Relaxed structures: amorphous B45Si30Zr25 oxide

A learned potential made each cell by melting and quenching, and DFT then relaxed it at 0 K.

A cell of the glass, with its volume free (B16O64Si11Zr9), relaxed in r2SCAN+rVV10:
100
Lattice="10.9171 0 0 0 10.9171 0 0 0 10.9171" pbc="T T T"
B 0.285 6.513 0.015
O 3.865 5.583 0.063
O 0.272 9.565 0.207
B 10.18 8.758 0.508
O 3.056 9.589 0.503
O 10.238 7.392 0.617
Zr 4.894 7.203 0.714
O 8.872 9.213 0.749
B 8.622 10.619 0.676
O 0.87 5.538 0.754
Zr 0.101 1.261 1.019
O 8.828 5.302 1.042
O 4.626 0.68 1.101
Zr 7.922 7.076 1.142
O 9.997 2.882 1.418
O 7.681 0.171 1.533
O 2.004 0.926 1.463
Si 3.263 10.864 1.523
Zr 6.16 1.76 1.619
O 6.113 8.607 1.738
O 6.28 5.928 1.936
B 1.533 5.472 1.953
O 5.22 3.447 2.134
Si 9.186 4.127 2.061
O 2.173 4.3 2.241
O 3.691 7.385 2.299
O 10.445 0.224 2.582
O 7.676 3.634 2.608
Si 6.251 4.525 2.75
O 1.537 6.555 2.808
B 2.563 7.441 3.031
O 3.505 10.298 3.037
O 8.287 7.933 3.12
Zr 6.858 9.731 3.095
O 10.135 4.692 3.256
O 5.936 0.67 3.483
Si 2.504 3.752 3.745
B 9.967 0.076 3.836
O 3.053 2.232 3.788
B 9.148 8.591 3.921
O 8.916 9.996 3.928
O 2.357 8.404 4.011
B 2.946 9.61 4.162
O 5.96 4.824 4.307
B 10.659 4.051 4.373
O 1.072 3.787 4.491
O 3.565 4.709 4.5
Zr 4.273 0.98 4.661
O 10.138 8.131 4.698
O 10.343 0.764 4.902
O 6.295 9.14 4.911
B 4.81 4.852 5.054
O 9.823 3.649 5.348
O 3.139 10.319 5.295
O 5.038 2.526 5.79
B 10.045 7.327 5.807
O 7.68 1.87 5.936
O 8.798 6.844 6.138
Zr 9.57 1.968 6.346
O 5.665 0.275 6.4
O 4.863 5.282 6.355
Si 6.247 9.659 6.424
O 0.233 7.116 6.527
Si 6.229 1.822 6.617
O 7.176 5.353 6.94
B 8.459 5.835 6.999
O 1.317 4.328 7.129
B 5.886 5.718 7.145
O 7.694 9.676 7.13
O 5.106 8.887 7.222
O 9.672 0.111 7.586
O 3.008 7.241 7.563
O 9.386 5.241 7.82
Zr 1.34 6.234 7.843
B 8.866 9.889 7.788
B 2.217 3.731 7.911
O 2.451 2.378 8.032
O 9.697 2.891 8.145
Si 4.437 7.718 8.074
O 6.392 2.123 8.176
O 5.545 6.552 8.187
B 9.03 4.026 8.436
O 9.398 9.057 8.737
O 2.871 4.654 8.764
O 1.754 9.492 8.924
Zr 10.896 10.352 9.222
O 7.937 4.048 9.253
O 3.521 0.343 9.439
Si 2.577 1.679 9.512
Si 6.658 3.088 9.45
O 5.342 4.014 9.547
O 0.571 6.666 9.636
O 4.179 8.445 9.57
Si 3.103 9.706 9.79
O 1.029 1.21 9.896
Si 3.843 4.281 10.055
O 3.179 2.833 10.499
O 6.674 7.171 10.625
O 9.425 0.427 10.748
O 6.846 2.202 10.759

A cell of the glass, with its volume free (B16O64Si11Zr9), relaxed in r2SCAN+rVV10:
100
Lattice="10.8921 0 0 0 10.8921 0 0 0 10.8921" pbc="T T T"
O 7.177 7.35 0.076
Si 8.536 10.236 0.16
O 0.514 9.486 0.392
O 9.787 0.278 0.59
O 3.025 0.456 0.917
Zr 3.794 4.85 0.886
O 5.647 5.33 0.858
B 1.133 3.177 0.971
B 0.109 10.646 0.956
O 10.695 3.21 1.075
O 0.96 7.016 1.089
O 8.468 4.504 1.176
O 6.061 2.25 1.325
O 9.539 7.37 1.334
Si 8.003 7.875 1.394
O 7.96 9.491 1.497
B 10.648 6.632 1.619
O 0.866 0.454 1.841
O 2.055 3.509 1.885
B 2.228 0.378 2.027
Si 9.746 4.114 2.051
O 10.572 5.482 2.374
B 5.262 2.34 2.45
O 4.486 3.447 2.665
O 3.097 5.777 2.686
O 7.331 7.206 2.663
O 2.714 0.331 3.283
O 5.205 1.253 3.329
O 9.374 3.241 3.333
O 5.116 7.206 3.479
B 6.452 7.061 3.666
Zr 2.734 3.913 3.887
Si 3.615 6.776 3.858
Si 3.911 0.908 4.264
O 2.728 8.02 4.278
O 0.399 9.957 4.42
O 9.712 0.921 4.616
Si 9.204 2.469 4.733
O 1.042 4.211 4.821
O 3.333 2.301 4.887
O 6.991 6.745 4.877
B 10.313 10.649 4.951
O 7.617 2.535 5.129
O 3.52 5.605 5.083
O 3.949 10.557 5.321
Zr 2.084 9.424 5.561
B 0.035 4.321 5.743
O 10.044 3.256 5.864
B 6.596 7.317 6.037
O 5.831 8.423 6.11
O 9.659 9.952 6.146
O 5.954 0.782 6.349
O 1.493 0.43 6.371
Si 7.04 1.915 6.512
B 3.692 5.809 6.511
O 10.75 5.392 6.553
O 0.608 8.366 6.578
B 10.231 8.687 6.72
O 4.973 5.563 6.88
Zr 5.099 10.003 7.11
O 8.4 1.295 7.182
O 7.042 6.659 7.198
O 2.717 6.239 7.308
O 3.302 8.996 7.345
O 9.378 7.967 7.484
Si 8.791 10.674 7.452
Si 2.117 1.108 7.628
O 6.461 3.011 7.556
O 7.531 9.74 7.681
B 5.839 6.082 7.869
O 1.835 2.717 7.997
O 3.635 0.824 8.128
Zr 10.523 6.321 8.279
O 10.021 10.692 8.512
B 6.416 3.645 8.719
O 5.392 7.196 8.725
O 6.264 5.008 8.801
B 10.837 0.773 8.95
Zr 3.329 7.395 8.947
Zr 7.594 7.996 8.9
O 1.334 0.496 9.05
O 10.437 2.062 9.117
Si 0.745 3.172 9.158
O 0.249 4.649 9.238
O 5.644 9.88 9.249
O 8.712 6.199 9.273
O 0.911 7.511 9.365
B 6.144 0.042 9.926
O 6.654 3.158 10.019
O 8.856 9.048 10.02
Zr 3.26 1.386 10.137
O 5.322 1.129 10.188
O 3.225 5.776 10.168
O 7.413 0.272 10.372
O 1.634 2.822 10.563
O 2.844 8.491 10.584
O 4.304 3.054 10.727
Zr 7.296 5.254 10.732
Si 1.287 8.151 10.837
B 5.666 2.434 10.887

A cell of the glass, with its volume free (B16O62Si10Zr9), relaxed in r2SCAN+rVV10:
97
Lattice="10.7744 0 0 0 10.7744 0 0 0 10.7744" pbc="T T T"
O 10.427 10.192 0.042
Zr 10.301 2.9 0.209
B 4.494 3.295 0.799
O 3.162 3.472 0.981
Zr 0.082 6.126 0.981
O 9.222 4.508 1.141
O 2.043 6.636 1.058
O 3.888 8.532 1.102
B 9.78 10.669 1.142
O 6.538 6.948 1.211
O 9.631 1.239 1.452
O 5.19 2.343 1.523
O 0.982 2.872 1.719
O 10.192 7.885 1.741
B 2.252 3.171 2.001
Si 2.871 7.622 1.96
O 7.606 3.001 2.095
B 8.356 4.224 2.146
O 9.029 9.934 2.077
B 9.184 8.531 2.273
O 2.998 0.005 2.395
B 6.228 2.442 2.447
Si 6.677 7.624 2.672
B 1.921 10.039 2.763
O 6.528 1.005 2.891
O 0.231 5.512 2.897
O 1.991 8.657 2.863
O 5.879 8.998 2.874
O 8.207 7.919 3.021
O 0.738 10.607 3.122
O 3.672 6.862 3.233
Zr 4.775 10.574 3.213
Zr 8.535 1.305 3.25
O 2.753 3.254 3.32
O 8.401 4.951 3.301
O 5.772 3.206 3.636
O 6.027 6.499 3.702
B 4.72 6.21 3.867
Si 9.891 5.263 4.001
B 0.451 0.41 4.349
O 9.923 0.806 4.521
O 4.335 1.148 4.703
O 7.799 2.553 4.791
B 6.564 3.076 4.808
O 3.93 9.384 4.849
Zr 3.901 3.115 4.86
O 10.191 3.966 4.911
O 9.703 6.618 4.923
O 4.32 5.51 4.992
O 1.421 0.527 5.284
O 1.237 6.944 5.339
B 10.695 7.406 5.377
Zr 3.031 7.601 5.489
O 5.78 3.445 5.872
O 10.472 8.663 5.92
Zr 3.199 0.105 6.142
O 7.8 5.052 6.533
Zr 9.19 3.723 6.629
O 3.143 2.312 6.671
Zr 5.896 5.474 6.736
O 2.151 9.044 6.747
O 3.864 6.799 7.168
Si 0.566 9.067 7.249
O 8.28 2.194 7.474
O 6.497 7.153 7.586
O 4.513 10.72 7.618
O 10.618 4.514 7.811
B 3.081 2.672 8.031
O 0.351 10.48 8
O 8.747 7.612 8.174
O 5.362 4.485 8.339
O 2.31 3.71 8.373
O 0.259 8.016 8.405
B 7.507 7.161 8.487
O 1.869 6.154 8.679
Si 3.324 6.821 8.735
Si 1.117 4.723 8.766
Si 7.921 1.635 8.942
B 9.895 7.443 8.931
Si 4.834 0.759 8.978
O 3.78 2.008 8.99
O 8.764 0.226 9.081
O 6.345 1.268 9.111
Si 10.363 0.233 9.347
O 3.37 8.337 9.305
O 0.274 1.66 9.615
B 4.945 4.806 9.595
O 4.264 5.99 9.773
O 7.273 6.643 9.77
O 8.493 2.645 10.055
O 9.974 6.785 10.075
O 0.638 4.517 10.311
O 5.909 8.483 10.259
O 4.422 10.593 10.257
Si 4.382 8.987 10.397
O 5.213 3.999 10.655
B 6.559 7.342 10.669

A cell of the glass, with its volume free (B16O64Si11Zr9), relaxed in r2SCAN+rVV10:
100
Lattice="11.2422 0 0 0 11.2422 0 0 0 11.2422" pbc="T T T"
O 6.696 2.612 0.24
O 10.781 9.991 0.204
B 7.93 3.043 0.481
O 0.99 4.916 0.516
O 8.153 5.639 0.458
Zr 10.057 5.093 0.777
O 5.487 0.722 0.95
O 10.583 7.11 1.025
B 5.897 1.983 1.195
O 1.217 0.313 1.326
O 4.62 7.842 1.294
O 11.002 3.06 1.532
Si 11.049 10.793 1.545
O 9.849 0.676 1.781
O 8.475 3.099 1.781
O 2.595 2.498 1.885
B 4.936 11.143 1.918
Si 2.322 0.962 2.296
Si 9.851 2.194 2.261
O 3.665 0.056 2.355
O 5.613 2.626 2.354
Zr 1.425 4.03 2.412
O 2.02 8.507 2.402
O 5.728 10.186 2.459
O 10.409 5.213 2.812
O 1.831 6.02 2.751
Zr 3.524 7.309 2.805
Zr 0.375 7.505 2.806
O 11.006 9.824 2.854
O 4.514 5.522 3.266
O 7.644 8.644 3.261
B 8.471 7.617 3.621
O 7.937 6.334 3.731
Si 6.207 9.261 3.677
O 1.626 0.834 3.766
O 9.772 2.533 3.826
Si 5.867 2.658 3.943
O 9.764 7.864 3.917
Zr 8.908 4.355 3.975
O 5.219 8 4.011
O 6.787 3.999 4.234
O 6.801 1.403 4.341
O 1.83 3.571 4.269
Zr 5.945 5.968 4.404
O 4.443 2.706 4.697
O 0.843 8.119 4.816
O 8.901 10.958 4.829
Zr 10.502 9.771 4.881
O 6.392 10.166 5.008
B 1.59 0.746 5.124
Si 7.407 0.183 5.237
Si 2.947 3.038 5.294
O 2.78 6.861 5.378
B 1.888 7.934 5.678
O 0.808 11.012 5.708
O 9.183 4.599 5.812
O 2.364 1.607 5.898
O 5.14 5.92 6.17
O 3.122 4.249 6.345
Si 3.556 5.821 6.429
O 10.033 8.806 6.577
O 2.11 8.78 6.7
O 7.349 0.668 6.778
B 9.054 5.282 6.987
O 8.012 6.18 7.079
O 9.772 0.483 7.846
B 10.455 8.507 7.797
O 9.979 5.031 7.932
O 0.862 6.127 7.892
O 3.221 6.241 7.933
Zr 1.572 10.335 7.883
Si 8.172 0.546 8.156
B 7.638 6.727 8.299
O 0.814 0.886 8.361
O 7.179 8.01 8.362
B 10.772 1.22 8.479
B 2.047 5.863 8.497
B 10.813 6 8.509
O 10.174 7.352 8.53
O 11.167 9.404 8.584
O 8.018 1.919 9.047
O 7.622 10.542 8.997
O 10.389 2.285 9.299
O 7.773 5.912 9.394
O 2.643 9.76 9.398
B 9.095 2.514 9.624
Si 7.4 9.062 9.62
O 2.113 5.184 9.692
O 10.991 5.685 10.007
B 2.642 8.503 9.987
O 3.821 7.808 10.104
O 1.468 7.937 10.378
O 8.684 8.564 10.426
B 1.029 5.271 10.47
Zr 10.689 8.264 10.546
O 6.086 9.059 10.578
B 7.316 6.04 10.686
O 8.892 3.322 10.756
O 6.039 6.458 10.898
Si 5.139 7.805 11.011

A cell of the glass, with its volume free (B16O64Si11Zr9), relaxed in r2SCAN+rVV10:
100
Lattice="10.8933 0 0 0 10.8933 0 0 0 10.8933" pbc="T T T"
O 7.887 0.212 0.192
O 5.039 2.784 0.331
B 8.838 2.892 0.326
O 4.75 5.15 0.347
O 7.636 6.844 0.323
O 4.76 7.536 0.334
B 1.03 10.513 0.315
O 9.957 3.638 0.35
O 0.196 5.588 0.391
B 0.568 6.953 0.41
O 1.749 7.283 0.901
B 4.738 3.926 0.991
B 4.683 6.371 1.002
Si 4.974 8.981 1.1
B 10.24 4.783 1.355
O 1.275 9.866 1.44
O 8.332 2.401 1.466
B 8.298 6.551 1.506
Si 8.034 0.812 1.718
O 9.045 5.45 1.713
O 6.43 9.008 1.839
O 4.483 3.817 2.326
O 3.844 9.07 2.279
O 9.296 0.061 2.352
O 4.627 6.407 2.387
O 0.061 4.271 2.458
O 8.089 7.394 2.554
O 6.746 0.885 2.718
Zr 1.502 8.221 2.734
B 7.355 8.528 2.724
O 0.786 0.877 3.262
Si 4.875 5.077 3.279
B 0.759 4.98 3.376
O 1.047 6.278 3.413
Si 10.442 10.671 3.462
O 10.801 9.12 3.557
O 6.408 5 3.729
B 3.756 9.328 3.653
B 6.827 1.658 3.852
O 7.659 9.236 3.858
O 8.057 2.084 4.348
O 2.758 8.65 4.251
O 4.518 10.266 4.264
O 1.306 4.057 4.391
O 5.754 2.227 4.52
O 3.877 5.049 4.545
O 10.054 0.354 4.975
Zr 0.957 1.743 4.967
Zr 7.433 3.999 5.088
Si 2.732 4.158 5.22
O 2.997 2.554 5.274
Zr 4.399 0.925 5.444
O 9.347 4.449 5.39
Si 7.328 9.316 5.421
O 6.892 10.877 5.687
O 6.397 8.081 5.802
O 2.116 0.284 5.905
O 10.398 2.479 6.233
Zr 8.558 0.986 6.313
B 9.853 3.734 6.43
O 8.665 9.357 6.43
O 6.836 5.252 6.648
O 2.522 4.752 6.698
O 1.748 6.981 6.706
O 7.635 2.754 6.837
B 2.777 6.109 6.937
O 10.321 7.365 6.927
O 0.222 9.866 7.187
O 4.744 0.603 7.257
O 3.994 6.508 7.315
B 0.598 6.828 7.411
Zr 5.832 7.09 7.425
Si 9.883 8.85 7.383
Si 1.64 10.61 7.388
O 9.694 4.149 7.739
O 1.324 1.094 8.206
O 2.733 9.761 8.205
O 8.425 0.539 8.327
Zr 7.466 4.254 8.281
O 5.721 8.818 8.372
O 0.653 6.185 8.616
O 5.651 3.565 8.777
Zr 4.565 10.259 8.874
O 9.501 8.765 8.962
O 6.78 6.257 9.057
O 3.577 1.742 9.367
Zr 10.793 4.58 9.45
O 6.067 1.097 9.472
Si 1.924 1.744 9.563
O 1.354 3.245 9.609
Si 7.7 0.992 9.671
Si 5.039 2.389 9.663
O 8.697 5.266 9.717
O 8.248 2.569 9.966
B 7.745 6.205 10.039
B 10.338 8.899 10.065
O 0.103 10.071 10.235
O 1.631 0.838 10.865
O 10.448 7.796 10.88
O 4.737 10.1 10.885

A cell of the glass, with its volume free (B16O62Si10Zr9), relaxed in r2SCAN+rVV10:
97
Lattice="10.7455 0 0 0 10.7455 0 0 0 10.7455" pbc="T T T"
Zr 7.823 6.012 0.181
O 10.442 10.174 0.17
Si 9.118 0.275 0.42
O 4.593 3.132 0.404
B 5.701 3.888 0.744
O 9.53 1.773 0.934
O 0.924 4.95 0.926
O 0.544 7.786 0.994
B 4.571 9.378 1.019
B 3.702 2.729 1.416
O 3.332 9.01 1.431
O 8.204 10.413 1.619
O 3.605 1.413 1.775
O 5.484 9.978 1.778
O 5.879 4.337 2.039
O 3.05 3.689 2.113
O 8.157 6.379 2.072
O 9.569 4.069 2.164
Si 9.162 2.488 2.332
O 7.501 2.372 2.449
Si 0.249 4.85 2.378
Si 0.233 7.833 2.544
B 3.062 1.101 3.027
Si 2.906 9.082 3.018
B 2.216 3.278 3.138
O 0.142 6.288 3.069
O 9.523 8.393 3.072
Zr 6.973 10.178 3.12
Si 6.516 3.421 3.207
O 1.366 8.704 3.29
O 1.129 3.995 3.445
Si 8.34 7.31 3.374
O 3.087 10.609 3.529
O 6.979 8.197 3.59
O 9.846 1.916 3.665
O 2.465 2.092 3.774
O 3.838 8.096 3.844
O 5.318 2.653 3.983
O 7.44 4.143 4.324
O 5.294 5.886 4.581
O 7.804 0.585 4.668
O 8.602 6.536 4.764
O 5.724 9.929 4.972
Zr 5.246 7.919 5.214
B 4.759 2.754 5.266
Zr 9.551 1.5 5.607
B 4.718 5.303 5.622
B 7.355 3.955 5.657
O 4.437 3.977 5.835
O 10.688 0 6.022
O 4.69 1.644 6.005
Zr 6.426 0.59 6.193
O 7.231 2.766 6.302
Si 8.035 6.562 6.272
O 1.768 7.366 6.335
O 10.541 3.071 6.391
O 7.355 5.025 6.541
O 6.88 7.636 6.483
B 2.391 8.547 6.524
O 0.881 5.207 6.628
O 3.773 8.704 6.612
O 4.427 6.23 6.681
B 0.88 3.821 6.788
O 1.828 9.732 6.943
B 1.087 6.453 7.127
B 0.409 10.02 7.079
O 8.247 0.586 7.322
O 2.025 3.252 7.307
O 9.26 6.564 7.277
B 4.733 6.133 8.033
O 5.557 10.731 8.062
O 10.521 9.604 8.155
Zr 6.974 3.782 8.431
O 0.578 6.843 8.366
B 4.904 1.1 8.55
O 5.074 4.935 8.536
Zr 3.611 9.608 8.527
B 8.297 1.041 8.638
O 5.379 2.372 8.605
Si 9.808 5.994 8.736
O 4.723 7.368 8.747
O 8.265 2.399 8.823
Zr 3.287 3.313 8.813
O 3.584 0.914 8.93
O 8.277 5.191 9.043
O 10.627 4.655 9.303
O 2.556 5.102 9.451
O 2.219 8.884 9.531
O 8.293 0.242 9.746
Zr 0.282 8.58 9.914
O 9.393 7.055 9.988
B 5.302 7.769 9.951
O 1.83 2.894 10.158
Si 1.244 4.428 10.179
O 4.841 9.026 10.364
O 6.667 4.207 10.595
O 6.24 7.11 10.621
